Relaxed point defects in Sc2C3N6 (R-3c)

Each is one defect in a periodic cell, named by the atoms that it adds and removes. Nearby atoms may have rearranged, and its site needn't be the most stable one. Unless it was free, the lattice is the bulk crystal's, which may come from another functional.

One interstitial H atom (C18HN36Sc12, charge +1), loosely relaxed in r2SCAN:
67
Lattice="-2.9794 -1.7202 -9.6537 -8.9382 -5.1605 0 -8.9382 5.1605 0" pbc="T T T"
Sc -5.992 -3.426 -9.593
Sc -6.06 -0.006 -9.648
Sc -8.977 1.743 -9.634
Sc -11.895 -3.335 -9.534
N -13.737 -3.758 -8.46
N -10.766 -4.841 -8.432
N -7.782 -3.758 -8.39
N -17.285 -1.69 -8.439
N -5.378 -1.697 -8.408
N -11.299 -1.65 -8.393
N -13.712 0.364 -8.424
N -7.797 0.366 -8.403
N -10.768 1.438 -8.439
C -10.772 -5.168 -7.252
C -14.008 -3.58 -7.276
C -16.974 -1.555 -7.266
C -13.723 0.019 -7.25
C -11.031 1.597 -7.253
C -8.055 -3.574 -7.213
C -5.063 -1.559 -7.231
C -10.989 -1.528 -7.214
C -7.799 0.029 -7.226
N -10.731 -5.496 -6.075
N -14.299 -3.447 -6.097
N -16.687 -1.376 -6.089
N -4.775 -1.376 -6.059
N -13.685 -0.328 -6.078
N -7.747 -0.308 -6.054
N -11.317 1.716 -6.071
N -8.354 -3.434 -6.032
N -10.708 -1.366 -6.04
Sc -14.876 -1.713 -4.904
Sc -8.913 -1.666 -4.872
Sc -11.922 3.435 -4.876
Sc -17.862 -0.05 -4.841
Sc -11.923 0.025 -4.769
Sc -5.938 0.017 -4.771
N -13.112 -1.371 -3.599
N -7.143 -1.368 -3.584
N -10.127 -0.352 -3.576
N -16.078 -0.32 -3.62
N -4.154 -0.328 -3.585
N -12.502 1.743 -3.582
N -6.551 1.744 -3.607
N -10.123 3.797 -3.597
N -9.554 -3.42 -3.493
C -13.079 -1.705 -2.425
C -7.144 -1.686 -2.403
C -9.866 -0.161 -2.397
C -15.813 -0.125 -2.442
C -3.903 -0.13 -2.404
C -12.827 1.897 -2.413
C -6.876 1.895 -2.437
C -10.121 3.47 -2.418
C -9.71 -3.5 -2.322
N -15.54 0.034 -1.259
N -7.178 2.089 -1.267
N -13.087 -2.037 -1.245
N -7.198 -2.015 -1.225
N -9.586 -0.013 -1.214
N -3.625 0.025 -1.223
N -13.126 2.096 -1.243
N -10.166 3.155 -1.237
N -9.93 -3.497 -1.067
H -9.369 -4.189 -0.562
Sc -5.97 -3.404 -0.064
Sc -8.961 1.763 -0.064

One interstitial H atom (C18HN36Sc12, charge -1), loosely relaxed in r2SCAN:
67
Lattice="-2.9794 -1.7202 -9.6537 -8.9382 -5.1605 0 -8.9382 5.1605 0" pbc="T T T"
Sc -11.948 -3.425 -9.625
Sc -5.973 -3.434 -9.633
Sc -11.882 0.029 -9.641
Sc -9.053 1.679 -9.543
N -10.73 -4.777 -8.4
N -13.741 -3.769 -8.439
N -7.76 -3.77 -8.423
N -11.349 -1.756 -8.408
N -17.326 -1.715 -8.39
N -5.392 -1.707 -8.442
N -13.75 0.331 -8.442
N -7.749 0.327 -8.409
N -10.762 1.286 -8.435
H -11.486 3.057 -7.699
C -11.223 2.02 -7.418
C -14.003 -3.585 -7.259
C -5.081 -1.553 -7.269
C -13.751 -0.004 -7.267
C -10.74 -5.077 -7.214
C -8.009 -3.592 -7.238
C -16.989 -1.569 -7.222
C -11.012 -1.612 -7.242
C -7.773 -0.007 -7.234
N -11.4 1.708 -6.152
N -8.279 -3.453 -6.055
N -14.286 -3.442 -6.079
N -16.676 -1.384 -6.054
N -10.707 -1.447 -6.07
N -4.781 -1.357 -6.101
N -13.707 -0.347 -6.094
N -7.744 -0.342 -6.059
N -10.716 -5.406 -6.038
Sc -14.848 -1.704 -4.863
Sc -8.928 -1.724 -4.878
Sc -11.862 0.063 -4.895
Sc -11.885 3.396 -4.943
Sc -17.86 -0.001 -4.774
Sc -5.941 -0.003 -4.797
N -9.517 -3.433 -3.586
N -13.071 -1.356 -3.603
N -7.129 -1.39 -3.593
N -4.167 -0.359 -3.606
N -16.07 -0.348 -3.581
N -10.087 -0.307 -3.631
N -12.488 1.729 -3.594
N -6.532 1.727 -3.613
N -10.101 3.752 -3.613
C -9.845 -3.289 -2.417
C -13.089 -1.699 -2.427
C -7.126 -1.726 -2.418
C -15.816 -0.153 -2.399
C -3.896 -0.156 -2.434
C -9.83 -0.135 -2.444
C -6.848 1.849 -2.435
C -12.817 1.869 -2.427
C -10.103 3.43 -2.431
N -13.153 -2.044 -1.253
N -9.549 -0.003 -1.263
N -3.599 0.004 -1.256
N -7.141 2.009 -1.263
N -13.127 2.054 -1.254
N -10.146 3.112 -1.253
N -10.148 -3.104 -1.247
N -7.171 -2.063 -1.243
N -15.545 0.003 -1.219
Sc -11.961 -3.417 -0.081
Sc -5.97 -3.44 -0.039

One interstitial H atom (C18HN36Sc12, atomic moments summing to 0.7 μB), loosely relaxed in r2SCAN:
67
Lattice="-2.9794 -1.7202 -9.6537 -8.9382 -5.1605 0 -8.9382 5.1605 0" pbc="T T T"
Sc -11.929 -3.445 -9.618
Sc -5.98 -3.439 -9.618
Sc -8.912 1.699 -9.644
N -10.724 -4.794 -8.402
N -13.722 -3.775 -8.426
N -7.761 -3.785 -8.417
N -17.32 -1.735 -8.411
N -11.323 -1.706 -8.448
N -5.374 -1.716 -8.419
N -13.716 0.325 -8.449
N -7.753 0.33 -8.434
N -10.722 1.268 -8.37
H -11.426 2.979 -7.784
C -11.006 -1.566 -7.273
C -13.735 -0.005 -7.271
C -7.774 0.001 -7.255
C -11.182 1.971 -7.343
C -10.75 -5.101 -7.216
C -13.998 -3.585 -7.249
C -8.025 -3.596 -7.238
C -16.993 -1.577 -7.241
C -5.073 -1.556 -7.243
N -14.298 -3.437 -6.073
N -8.312 -3.448 -6.059
N -16.694 -1.375 -6.073
N -10.713 -1.391 -6.1
N -4.782 -1.354 -6.074
N -13.71 -0.334 -6.094
N -7.746 -0.331 -6.08
N -11.391 1.742 -6.094
N -10.737 -5.437 -6.042
Sc -14.881 -1.705 -4.884
Sc -8.933 -1.715 -4.887
Sc -11.887 0.047 -4.863
Sc -11.919 3.433 -4.877
Sc -8.932 -5.153 -4.776
Sc -5.963 0.011 -4.782
N -9.533 -3.423 -3.593
N -13.09 -1.369 -3.613
N -7.15 -1.376 -3.59
N -16.074 -0.334 -3.586
N -10.116 -0.323 -3.63
N -4.193 -0.335 -3.582
N -12.503 1.725 -3.582
N -6.566 1.744 -3.605
N -10.119 3.785 -3.593
C -9.842 -3.291 -2.418
C -13.077 -1.711 -2.442
C -7.133 -1.722 -2.418
C -15.815 -0.153 -2.405
C -9.852 -0.155 -2.45
C -3.908 -0.148 -2.41
C -12.82 1.864 -2.411
C -6.875 1.882 -2.431
C -10.106 3.456 -2.417
N -13.108 -2.055 -1.264
N -9.562 -0.027 -1.267
N -7.161 2.062 -1.254
N -10.126 -3.118 -1.241
N -7.165 -2.068 -1.245
N -15.532 -0.015 -1.222
N -3.596 -0.004 -1.234
N -13.114 2.045 -1.236
N -10.14 3.125 -1.238
Sc -11.921 -3.443 -0.064
Sc -8.976 1.688 -0.097
Sc -5.966 -3.441 -0.049
